Relaxed structures: amorphous SiO2/HfO2 with an oxide layer of 75% Zr and 25% Te

Each slab has the added oxide between SiO2 below and HfO2 above. Learned potentials melted, quenched and relaxed it. DFT then relaxed only its middle, for up to 12 steps.

A slab (Hf24O112Si24Te2Zr6), relaxed in r2SCAN:
168
Lattice="10.5 0 0 0 10.5 0 0 0 30" pbc="T T F"
O 7.487 4.775 5.463
O 4.785 4.361 5.572
O 6.222 2.207 5.735
O 2.153 3.563 5.932
O 9.976 4.324 5.896
O 9.567 6.902 5.928
Si 6.265 3.812 6.021
O 1.538 8.068 6.148
O 0.274 1.742 6.222
Si 8.825 5.439 6.226
O 9.984 9.557 6.317
O 6.051 10.086 6.295
O 8.296 1.01 6.389
Si 0.625 3.317 6.466
Si 3.409 4.463 6.455
O 2.889 5.972 6.477
O 4.306 8.141 6.552
Si 6.728 1.001 6.719
Si 10.488 8.053 6.666
Si 9.77 0.587 6.81
Si 2.859 7.511 6.917
Si 5.507 8.925 7.298
O 6.395 3.799 7.642
O 8.242 5.737 7.712
O 6.797 7.999 7.736
O 0.604 3.731 8.021
O 3.838 4.085 7.989
O 6.477 1.127 8.347
O 0.049 7.833 8.318
O 9.853 0.628 8.416
Si 7.15 6.618 8.529
O 2.609 7.785 8.5
O 4.895 9.647 8.617
Si 5.287 4.387 8.651
O 5.663 5.964 8.717
Si 1.301 8.38 9.207
O 1.406 9.99 9.236
Si 5.497 0.439 9.447
Si 0.942 3.488 9.583
Si 0.217 0.48 9.758
O 0.893 1.933 10.037
O 7.727 6.846 10.029
O 4.071 0.957 10.086
O 5.041 3.668 10.096
O 2.389 4.094 10.095
O 10.324 4.328 10.358
O 6.486 0.599 10.728
O 1.246 7.943 10.745
Si 3.655 3.649 10.967
O 9.911 10.344 11.009
Si 3.549 0.806 11.631
Si 7.88 6.632 11.646
O 2.406 10.197 11.849
O 3.045 2.376 11.861
Si 10.198 4.598 11.947
O 6.67 5.553 12.059
O 9.24 5.867 12.078
Si 1.79 8.686 12.078
Si 6.322 1.153 12.277
O 4.173 4.501 12.305
O 8.026 8.057 12.393
O 6.258 2.823 12.493
O 4.804 0.608 12.634
O 9.537 3.266 12.605
O 1.153 4.847 12.625
Si 5.821 4.383 12.8
O 2.893 7.719 12.751
Zr 9.164 9.778 12.817
O 7.505 0.446 13.065
O 0.604 8.611 13.204
O 10.088 0.845 13.667
Zr 2.43 3.784 13.815
Si 9.829 2.385 13.939
O 5.707 4.786 14.37
Hf 2.001 7.237 14.425
O 0.707 3.024 14.601
O 3.462 2.274 14.706
O 2.623 5.365 14.937
O 8.617 2.716 14.993
O 6.569 7.683 15.128
O 3.761 7.67 15.235
O 9.272 5.707 15.281
O 9.235 9.1 15.342
Zr 5.274 6.376 15.583
Si 4.038 1.272 15.825
O 3.732 10.197 15.772
Hf 8.408 7.347 15.857
O 1.447 8.408 16.017
O 5.622 1.553 16.128
Zr 8.519 4.138 16.295
O 0.53 0.961 16.459
O 7.069 5.888 16.843
Te 1.219 2.626 16.943
Zr 10.418 9.589 16.881
Zr 3.284 8.689 17.015
O 3.287 1.716 17.211
O 10.005 3.433 17.43
O 6.994 3.366 17.503
O 4.402 6.881 17.528
O 9.589 7.53 17.545
Te 6.638 1.546 17.771
O 1.89 9.817 18.45
O 9.176 10.235 18.372
O 1.83 7.302 18.455
O 4.571 9.701 18.483
O 1.44 2.009 18.779
O 4.929 4.687 18.809
Hf 6.683 5.708 18.825
O 1.646 4.793 18.872
O 8.672 5.203 18.907
Hf 0.038 6.261 18.934
O 5.214 1.829 19.043
Hf 3.234 0.832 19.054
Hf 3.316 6.046 19.107
O 7.775 2.03 19.636
O 6.311 7.385 19.66
Hf 8.885 0.356 20.158
Hf 8.732 3.659 20.337
Hf 1.646 8.722 20.266
Hf 5.237 8.93 20.272
Hf 1.419 3.327 20.357
Hf 4.916 3.43 20.386
O 0.133 7.446 20.397
O 3.521 7.596 20.355
O 10.143 2.238 20.549
O 3.238 2.291 20.513
O 6.802 4.525 20.667
O 6.931 10.098 20.724
O 3.416 4.792 20.817
O 10.439 4.797 20.761
O 0.135 10.107 20.82
O 3.401 10.116 20.781
O 1.673 3.604 22.442
O 5.175 3.601 22.441
O 8.67 3.603 22.44
O 1.677 8.854 22.447
O 5.17 8.852 22.44
O 8.672 8.852 22.443
O 1.672 0.881 22.639
O 5.171 0.88 22.639
O 8.672 0.879 22.637
O 1.673 6.132 22.637
O 5.173 6.129 22.635
O 8.673 6.131 22.637
Hf 3.422 5.017 22.923
Hf 6.922 5.017 22.924
Hf 10.422 5.019 22.924
Hf 3.421 10.267 22.928
Hf 6.92 10.267 22.925
Hf 10.422 10.268 22.927
Hf 1.672 2.354 24.027
Hf 5.172 2.355 24.028
Hf 8.671 2.355 24.025
Hf 1.674 7.603 24.029
Hf 5.173 7.604 24.025
Hf 8.673 7.604 24.028
O 6.922 1.209 24.449
O 3.423 3.65 24.399
O 6.922 3.651 24.401
O 10.419 3.651 24.398
O 3.424 6.456 24.45
O 6.923 6.458 24.449
O 3.426 8.899 24.405
O 6.92 8.9 24.399
O 10.421 8.9 24.403
O 3.42 1.208 24.454
O 10.421 1.21 24.452
O 10.424 6.458 24.451

A slab (Hf24O112Si24Te2Zr6), relaxed in r2SCAN:
168
Lattice="10.5 0 0 0 10.5 0 0 0 30" pbc="T T F"
O 8.751 1.072 5.48
O 0.899 1.515 5.597
O 9.747 3.645 5.688
O 7.981 8.925 5.758
O 6.188 0.344 5.958
O 3.649 1.097 6.012
O 9.071 6.394 5.964
Si 9.928 2.061 6.068
Si 7.746 10.481 6.197
O 7.373 4.471 6.337
Si 8.949 4.845 6.469
Si 2.13 1.106 6.596
Si 8.864 7.868 6.639
O 10.311 8.581 6.718
Si 5.07 1.144 6.81
O 5.533 2.681 6.977
O 1.906 10.106 7.172
Si 6.373 3.944 7.487
O 9.815 1.931 7.697
O 2.064 2.247 7.729
O 8.029 0.079 7.803
O 5.334 5.141 7.828
Si 0.784 9.171 7.855
O 9.45 4.824 8.026
O 8.181 7.773 8.124
O 4.922 0.519 8.31
O 1.421 7.861 8.541
Si 9.256 0.728 8.636
O 7.304 3.575 8.781
O 10.433 10.126 8.867
O 3.167 4.187 8.977
Si 4.35 5.271 9.097
Si 2.384 2.801 9.192
O 3.718 6.763 9.176
Si 8.562 4.449 9.354
O 3.316 9.392 9.445
Si 4.099 0.272 9.635
Si 2.679 7.915 9.6
Si 8.209 7.49 9.733
O 3.252 1.613 9.81
O 8.186 5.89 9.947
O 8.591 1.114 10.032
O 1.284 2.958 10.36
O 5.119 4.966 10.492
O 9.396 8.33 10.532
O 9.148 3.584 10.586
O 7.146 7.962 10.944
O 4.853 0.283 11.057
Si 8.918 2.11 11.249
O 2.348 7.785 11.171
O 10.293 1.528 11.913
Si 1.227 2.312 11.867
Si 8.447 8.39 11.915
Si 4.947 5.02 12.104
O 2.551 1.443 12.309
O 7.704 2.112 12.308
Si 4.059 0.743 12.41
O 4.7 6.541 12.604
O 3.654 4.19 12.652
O 6.204 4.201 12.732
O 9.319 7.493 12.937
Zr 3.227 7.842 12.939
O 0.972 3.474 12.955
O 7.97 9.567 12.971
O 5.115 1.744 13.157
Si 6.469 2.671 13.205
O 3.793 9.836 13.158
O 1.759 6.366 13.558
Zr 2.269 4.518 13.985
O 1.744 8.729 14.403
Zr 0.073 7.297 14.466
O 9.526 5.491 14.599
Si 7.783 9.192 14.567
O 6.901 7.833 14.686
O 6.935 2.676 14.761
O 4.18 7.943 14.937
Te 9.529 3.769 15.269
O 9.264 9.027 15.35
O 6.941 10.346 15.344
O 0.905 3.691 15.552
Si 5.601 7.421 15.582
Te 2.944 9.636 15.591
O 5.547 5.805 15.751
O 1.308 0.246 16.036
O 2.953 4.699 15.972
O 0.717 6.667 16.258
Zr 6.95 1.506 16.373
O 8.941 1.549 16.542
Zr 10.158 10.384 16.875
O 5.72 8.117 17.028
O 5.509 2.883 17.113
Hf 4.61 4.718 17.069
O 2.648 8.62 17.109
O 9.586 4.188 17.175
Hf 1.226 5.08 17.187
O 2.854 5.814 18.323
O 0.265 9.025 18.39
O 10.467 1.077 18.557
O 7.286 1.195 18.571
O 5.356 5.71 18.625
O 7.809 9.068 18.674
O 0.404 6.429 18.795
O 4.407 0.696 18.876
Zr 9.193 2.759 18.882
O 3.62 3.31 18.881
O 0.95 3.605 18.944
Hf 2.15 7.846 18.855
Hf 6.094 7.775 18.921
O 7.337 3.589 18.956
O 7.767 6.514 18.986
Hf 5.556 2.421 19.229
Hf 9.303 7.826 19.278
O 4.09 8.14 19.399
Si 2.285 3.037 19.764
O 2.132 9.491 20.2
Hf 7.592 0.017 20.265
Hf 0.447 0.106 20.267
O 9.295 4.225 20.329
Hf 7.286 5.077 20.337
Hf 4.046 5.513 20.28
Hf 4.172 10.047 20.372
Hf 0.536 5.284 20.469
O 6.035 9.241 20.468
O 2.06 1.646 20.574
O 5.49 4.015 20.616
O 9.369 9.397 20.633
O 9.226 1.512 20.709
O 5.803 6.601 20.846
O 2.238 6.731 20.768
O 5.925 1.3 20.87
O 2.371 4.221 20.873
O 9.51 6.718 20.914
O 0.551 0.297 22.458
O 4.053 0.292 22.456
O 7.556 0.291 22.457
O 0.559 5.548 22.463
O 4.051 5.54 22.461
O 7.552 5.542 22.458
O 0.554 2.825 22.649
O 4.054 2.818 22.653
O 7.556 2.818 22.652
O 0.556 8.074 22.652
O 4.054 8.067 22.655
O 7.555 8.068 22.653
Hf 2.302 1.707 22.939
Hf 5.803 1.705 22.94
Hf 9.306 1.706 22.942
Hf 2.304 6.955 22.947
Hf 5.804 6.954 22.944
Hf 9.306 6.957 22.943
Hf 0.555 4.291 24.044
Hf 4.053 4.29 24.044
Hf 7.555 4.289 24.042
Hf 0.555 9.543 24.042
Hf 4.055 9.541 24.041
Hf 7.556 9.541 24.041
O 2.303 0.336 24.411
O 5.804 0.333 24.413
O 9.303 0.334 24.417
O 2.304 5.584 24.423
O 5.802 5.583 24.416
O 9.302 5.583 24.414
O 2.302 3.141 24.468
O 5.805 3.141 24.466
O 9.306 3.142 24.47
O 2.304 8.395 24.471
O 5.805 8.393 24.467
O 9.306 8.392 24.469

A slab (Hf24O112Si24Te2Zr6), relaxed in r2SCAN:
168
Lattice="10.5 0 0 0 10.5 0 0 0 30" pbc="T T F"
O 8.5 3.417 5.1
O 6.526 1.433 5.618
Si 7.221 2.867 6.02
O 3.839 0.305 6.188
O 5.876 3.805 6.233
Si 9.366 3.855 6.489
Si 5.399 0.698 6.585
O 9.153 5.465 6.642
O 0.466 3.497 6.71
O 6.089 9.77 6.852
O 1.533 9.385 7.039
Si 2.679 0.043 7.336
O 3.312 3.668 7.333
O 8.234 2.994 7.372
O 7.688 7.738 7.43
Si 4.943 3.433 7.543
O 1.906 1.447 7.568
Si 1.785 3.06 7.635
O 5.182 1.82 7.775
Si 8.811 6.591 7.763
O 10.291 7.312 7.955
Si 6.584 8.789 8.02
Si 1.046 8.331 8.218
O 5.242 8.067 8.642
O 5.672 4.279 8.723
O 2.461 7.602 8.661
O 3.459 9.999 8.682
O 8.081 5.749 8.96
O 1.367 3.552 9.131
O 7.314 9.8 9.069
Si 3.756 8.474 9.214
O 0.505 9.265 9.432
Si 6.854 4.932 9.699
Si 1.863 3.611 10.638
Si 7.545 9.414 10.622
O 3.464 3.391 10.7
O 5.864 5.809 10.655
O 3.796 8.424 10.819
O 8.922 8.64 10.802
O 7.746 4.108 10.862
Si 0.009 8.867 10.947
O 6.441 8.35 11.106
O 1.573 5.055 11.242
O 0.799 7.506 11.197
O 7.329 0.244 11.499
O 1.181 2.428 11.541
O 5.296 1.889 11.601
Si 5.025 8.436 11.868
O 9.671 5.704 12.028
Si 4.261 3.029 12.06
Si 0.74 6.158 12.061
Si 8.397 4.742 12.243
Si 5.702 5.724 12.267
O 0.128 9.78 12.294
Si 6.021 0.67 12.356
O 5.035 9.876 12.621
O 4.898 4.38 12.69
O 4.953 7.083 12.773
O 7.191 5.627 12.92
Si 1.624 2.295 13.107
O 3.244 2.397 13.171
O 8.895 3.682 13.379
O 1.408 6.434 13.485
O 6.487 1.24 13.756
O 1.036 3.616 13.835
Si 10.448 10.317 13.835
O 1.087 0.993 13.868
O 8.965 0.413 14.145
Si 10.078 3.829 14.512
Si 7.516 0.678 14.866
O 0.277 9.277 15.047
O 10.173 5.287 15.245
Zr 1.808 6.165 15.428
O 6.93 9.738 15.39
O 9.87 2.735 15.653
O 3.185 7.813 15.676
O 7.405 1.842 15.961
Te 8.016 5.751 16.036
O 2.744 4.612 16.148
Te 3.397 9.563 16.242
O 6.431 6.744 16.559
O 8.791 7.406 16.574
O 0.93 6.965 16.995
Zr 6.946 8.643 17.017
Zr 10.498 8.659 16.979
O 4.838 1.706 17.062
O 1.668 2.139 17.32
Zr 3.421 3.089 17.279
O 4.881 9.328 17.448
O 1.885 9.701 17.442
O 8.708 9.732 17.456
Hf 6.603 2.502 17.625
Zr 10.258 2.568 17.563
O 8.447 4.655 17.55
O 5.273 4.158 17.725
O 8.551 1.843 18.25
O 6.578 1.018 19.205
O 6.855 8.975 19.184
O 10.481 8.958 19.192
Hf 8.611 0.002 19.344
O 0.025 0.999 19.263
O 3.131 3.652 19.283
O 10.483 3.725 19.291
O 3.354 0.97 19.351
O 3.372 6.132 19.406
O 6.889 6.213 19.359
O 10.346 6.208 19.448
O 6.938 3.646 19.515
O 3.32 8.942 19.549
Hf 5.178 5.059 19.581
Zr 4.981 10.229 19.623
Hf 8.6 5.106 19.703
Hf 1.678 10.276 19.657
Hf 1.597 5.17 19.797
Hf 3.336 2.38 20.904
Hf 10.361 2.395 20.921
Hf 3.413 7.571 20.942
Hf 6.897 7.706 20.856
Hf 10.325 7.748 20.872
O 8.585 1.328 21.013
Hf 6.798 2.312 20.976
O 5.178 6.567 21.121
O 1.607 1.305 21.161
O 5.059 1.252 21.178
O 1.605 6.589 21.204
O 8.593 6.592 21.163
O 8.633 9.149 21.186
O 5.035 3.826 21.259
O 8.739 3.872 21.343
O 1.495 9.131 21.347
O 5.202 9.092 21.318
O 1.589 3.871 21.357
O 3.361 2.727 23.008
O 6.858 2.731 23.011
O 10.364 2.735 23.006
O 3.363 7.979 22.999
O 6.862 7.983 23.003
O 10.362 7.984 23.007
O 3.364 0.006 23.202
O 6.864 0.01 23.196
O 10.364 0.011 23.194
O 3.362 5.253 23.195
O 6.863 5.257 23.198
O 10.361 5.262 23.205
Hf 1.609 4.143 23.49
Hf 5.112 4.138 23.489
Hf 8.613 4.145 23.492
Hf 1.613 9.393 23.485
Hf 5.114 9.392 23.486
Hf 8.614 9.394 23.486
Hf 3.363 1.476 24.592
Hf 6.863 1.476 24.592
Hf 10.364 1.478 24.588
Hf 3.363 6.726 24.583
Hf 6.863 6.729 24.587
Hf 10.363 6.732 24.592
O 1.611 0.328 25.015
O 5.116 0.329 25.013
O 8.614 0.328 25.014
O 1.609 2.77 24.964
O 5.108 2.771 24.968
O 8.615 2.77 24.962
O 1.615 5.58 25.016
O 5.113 5.58 25.009
O 8.61 5.581 25.02
O 1.615 8.022 24.958
O 5.112 8.021 24.957
O 8.612 8.023 24.96

A slab (Hf24O112Si24Te2Zr6), relaxed in r2SCAN:
168
Lattice="10.5 0 0 0 10.5 0 0 0 29" pbc="T T F"
O 1.021 2.878 5.116
O 8.848 3.365 5.096
O 9.662 0.844 5.247
O 8.934 8.699 5.244
O 3.728 3.622 5.282
O 1.872 5.429 5.303
O 8.555 5.945 5.326
O 5.6 1.878 5.584
Si 10.038 2.383 5.636
O 6.349 4.383 5.578
Si 2.183 3.877 5.712
Si 7.954 4.515 5.842
O 3.03 7.819 5.93
Si 5.149 3.364 6.03
Si 9.135 7.288 6.045
Si 8.817 10.15 5.979
O 4.617 9.996 6.099
O 7.244 10.468 6.095
O 0.26 7.228 6.223
Si 1.817 6.752 6.258
Si 5.798 0.552 6.475
Si 4.233 8.568 6.765
O 5.679 7.827 6.96
O 10.024 2.492 7.264
O 2.139 3.711 7.333
O 8.223 7.359 7.404
O 8.171 4.303 7.458
O 9.385 9.998 7.48
O 4.959 3.397 7.658
O 2.187 6.271 7.77
O 5.723 0.973 8.057
Si 6.803 7.678 8.129
Si 9.48 3.697 8.206
O 0.044 4.913 8.309
O 3.749 8.803 8.279
O 1.15 9.013 8.277
Si 1.66 4.864 8.365
Si 5.274 2.316 8.826
Si 10.202 9.527 8.761
O 6.428 6.326 8.959
Si 2.428 8.912 9.258
O 6.93 8.858 9.259
O 10.431 0.434 9.559
O 3.913 2.244 9.675
O 9.073 3.156 9.652
O 6.476 2.581 9.85
O 2.328 4.48 9.779
O 9.828 8.362 9.852
O 1.938 7.668 10.223
O 2.351 10.214 10.269
Si 2.899 3.153 10.54
Si 6.428 5.968 10.528
Si 7.766 3.17 10.605
Si 1.076 0.693 10.672
O 10.341 5.89 10.658
Si 0.382 7.428 10.688
O 1.606 2.212 10.791
O 7.351 4.703 10.924
Si 6.989 8.826 10.908
O 4.87 5.799 10.965
O 7.118 7.225 11.329
O 5.581 9.328 11.57
O 8.144 9.713 11.603
O 8.203 2.287 11.893
O 3.652 3.677 11.877
O 0.327 0.362 12.089
Si 4.314 5.102 12.344
O 0.379 7.497 12.363
Te 0.08 5.567 12.612
Zr 8.698 0.666 12.893
O 3.079 5.909 13.072
O 8.858 5.705 13.246
Si 5.598 9.475 13.206
O 5.62 5.077 13.286
O 6.543 0.268 13.601
O 2.443 1.467 13.724
O 6.428 8.216 13.842
Te 1.625 10.277 13.842
O 4.161 9.455 13.897
Zr 7.017 6.388 14.035
O 10.444 0.399 14.552
O 0.91 6.006 14.608
Si 2.575 5.965 14.647
O 8.349 1.536 14.731
O 5.1 2.843 15.119
Hf 6.406 1.413 15.425
O 3.096 4.629 15.39
O 3.067 7.294 15.378
O 9.533 3.79 15.519
O 8.273 6.714 15.635
Zr 3.217 1.746 15.656
O 5.853 6.09 15.728
O 2.304 10.299 15.72
O 4.805 0.385 16.05
Hf 9.994 1.95 15.978
Zr 4.012 8.922 16.023
Zr 9.9 5.561 16.126
O 1.429 2.526 16.364
Hf 4.874 4.47 16.419
O 7.053 1.931 17.165
O 5.559 8.386 17.241
Hf 7.015 6.808 17.437
O 3.896 2.638 17.451
O 0.782 5.237 17.577
O 8.758 5.575 17.847
O 8.229 8.42 17.81
O 9.599 1.583 17.85
O 6.229 4.862 17.886
O 3.19 8.912 17.931
O 3.68 5.142 17.98
Hf 2.095 3.722 18.141
O 1.981 1.734 18.886
Hf 7.302 1.772 19.113
O 5.638 0.263 19.173
O 0.423 7.378 19.171
Hf 4.884 8.742 19.236
O 5.868 6.951 19.338
Hf 4.067 1.652 19.412
Hf 10.01 5.484 19.371
Zr 9.237 8.768 19.393
O 0.44 10.077 19.435
Hf 5.001 4.994 19.506
Hf 1.92 8.693 19.455
Hf 0.055 1.674 19.59
O 5.733 2.97 19.582
O 0.589 3.704 19.555
O 8.42 0.152 19.945
O 8.565 3.146 19.919
O 3.342 3.608 19.971
O 3.297 7.292 20.006
O 3.285 10.258 20.046
O 8.603 6.913 20.053
O 4.57 1.72 21.615
O 9.817 1.717 21.595
O 4.568 5.218 21.614
O 9.818 5.212 21.599
O 4.571 8.714 21.613
O 9.818 8.717 21.597
O 2.042 1.716 21.802
O 7.289 1.713 21.799
O 2.043 5.212 21.805
O 7.288 5.214 21.792
O 2.045 8.717 21.804
O 7.289 8.713 21.789
Hf 3.16 3.464 22.1
Hf 8.406 3.464 22.077
Hf 3.161 6.965 22.097
Hf 8.408 6.963 22.077
Hf 3.158 10.467 22.096
Hf 8.406 10.463 22.076
Hf 0.565 1.713 23.185
Hf 5.825 1.712 23.196
Hf 0.57 5.211 23.187
Hf 5.825 5.213 23.194
Hf 0.569 8.714 23.185
Hf 5.827 8.711 23.192
O 1.717 3.461 23.621
O 4.531 3.468 23.574
O 6.973 3.465 23.61
O 9.775 3.463 23.552
O 1.716 6.964 23.614
O 4.529 6.965 23.573
O 6.974 6.964 23.608
O 9.776 6.965 23.551
O 1.715 10.464 23.618
O 4.529 10.467 23.569
O 6.973 10.458 23.61
O 9.773 10.469 23.55

A slab (Hf24O112Si24Te2Zr6), relaxed in r2SCAN:
168
Lattice="10.5 0 0 0 10.5 0 0 0 30" pbc="T T F"
O 0.058 4.29 5.439
O 0.013 8.662 5.431
O 9.067 2.102 5.548
O 8.322 10.027 5.51
O 1.52 6.485 5.682
O 8.272 7.332 5.705
O 6.614 1.457 5.829
O 2.605 4.09 5.804
O 2.578 8.879 5.771
O 8.034 4.657 5.901
Si 9.26 3.594 6.108
Si 9.034 8.709 6.081
Si 8.101 0.973 6.184
Si 1.323 4.971 6.179
Si 1.286 8.006 6.159
O 4.821 10.1 6.194
O 4.25 2.17 6.288
O 4.728 7.453 6.325
O 4.949 4.838 6.627
Si 3.943 8.838 6.621
Si 5.319 1.043 6.684
Si 3.852 3.66 6.716
Si 8.076 6.075 6.708
Si 5.199 6.271 7.331
O 6.773 6.34 7.592
O 9.481 3.463 7.725
O 9.126 8.83 7.705
O 8.233 0.871 7.807
O 1.112 4.947 7.807
O 9.29 6.03 7.79
O 1.049 8.034 7.772
O 3.565 8.89 8.2
O 5.707 0.946 8.274
O 3.523 3.583 8.277
Si 10.117 4.784 8.429
Si 10.39 8.672 8.708
O 4.507 6.543 8.778
Si 7.152 0.854 9.026
O 1.491 1.993 9.053
O 0.489 10.105 9.189
Si 3.735 7.896 9.421
Si 2.752 2.921 9.528
O 7.088 9.779 9.544
Si 0.834 0.904 10.04
O 10.174 4.683 10.039
O 9.861 7.993 10.069
O 2.433 7.547 10.209
O 7.479 1.613 10.405
O 3.814 1.995 10.395
O 4.724 8.755 10.367
O 6.827 7.345 10.539
O 10.009 1.64 10.573
O 2.147 4.007 10.559
Si 6.297 8.898 10.624
Te 5.817 5.792 11.008
O 1.823 0.675 11.319
Si 0.75 4.462 11.293
Si 8.742 1.119 11.392
Si 9.778 8.554 11.614
O 9.022 10.039 11.655
Si 3.264 1.264 11.763
O 4.39 6.433 11.939
O 1.046 5.832 12.067
O 6.445 9.524 12.103
Zr 2.224 7.345 12.241
O 0.738 8.683 12.24
O 4.121 0.052 12.415
O 7.059 5.457 12.42
O 8.918 7.446 12.407
O 0.26 3.465 12.466
O 8.422 2.017 12.718
O 3.325 2.453 12.863
Si 5.465 10.137 13.238
Te 6.541 2.828 13.327
Si 8.025 6.493 13.34
O 6.193 1.03 13.803
O 2.652 7.604 14.132
Zr 9.815 3.067 14.197
O 8.83 5.356 14.177
O 7.081 7.38 14.257
Si 3.498 2.635 14.473
O 5.431 9.318 14.579
O 5.097 3.11 14.725
O 7.624 3.044 14.866
O 2.456 3.756 14.947
O 10.314 1.413 15.025
O 3.353 1.227 15.209
Hf 7.011 8.754 15.764
O 8.008 0.022 15.912
O 10.172 4.008 15.963
Hf 2.122 7.865 15.978
O 0.412 9.083 16.003
Zr 8.351 5.387 16.26
O 0.668 6.395 16.346
O 8.56 7.376 16.29
Zr 6.365 1.757 16.359
Hf 1.595 4.617 16.488
Hf 10.019 0.188 16.599
O 3.448 9.155 16.612
O 6.446 5.394 16.737
O 3.225 6.112 16.68
O 5.689 0.045 17.119
Hf 3.305 0.507 17.08
O 4.557 2.288 17.426
O 6.211 8.049 17.47
O 1.341 0.871 17.592
O 7.559 2.502 17.636
Hf 4.928 6.353 17.684
Zr 10.09 7.541 17.742
O 1.872 3.472 18.038
O 9.197 5.622 18.14
O 9.198 9.32 18.057
O 1.52 8.093 18.194
Hf 5.592 9.482 18.833
O 9.552 1.036 18.95
O 4.671 4.942 18.978
O 3.805 10.464 19.064
Hf 4.24 3.114 19.223
O 4.413 7.844 19.178
Zr 0.867 2.096 19.267
Hf 8.005 2.325 19.603
O 9.893 3.453 19.585
O 9.7 7.526 19.827
Hf 2.595 8.599 19.789
O 5.936 2.497 19.983
Hf 9.354 9.638 20.027
O 7.163 10.116 19.977
Hf 9.327 5.406 20.157
O 0.975 10.1 20.34
O 2.504 2.922 20.399
O 7.735 4.137 20.595
O 2.095 6.935 20.677
O 8.459 1.275 21.439
O 3.396 9.415 21.649
O 0.507 1.803 21.659
O 0.241 5.025 21.707
O 8.501 6.094 21.883
O 8.673 8.924 21.939
O 5.084 5.308 22
O 5.988 8.682 22.081
Hf 1.591 3.477 22.245
Hf 7.017 0.028 22.348
Hf 1.877 0.131 22.28
Hf 6.575 3.789 22.266
O 5.881 1.867 22.421
Hf 1.483 6.738 22.502
O 1.025 8.707 22.617
O 2.904 2.027 22.772
Hf 7.155 7.211 23.028
Hf 9.575 1.712 23.191
O 8.209 3.208 23.312
O 2.519 4.933 23.251
Hf 9.364 5.02 23.408
Hf 4.363 8.847 23.484
Hf 9.748 8.991 23.649
O 7.085 5.284 23.715
O 3.067 7.261 23.71
O 0.396 0.263 23.801
O 0.171 3.401 23.834
Hf 4.373 5.521 23.814
O 8.397 0.169 23.856
Hf 4.49 1.618 23.854
O 10.447 6.68 23.894
O 3.168 10.41 24.014
O 5.681 10.428 23.974
O 5.452 7.234 24.247
O 4.821 3.568 24.329
O 8.214 7.969 24.421
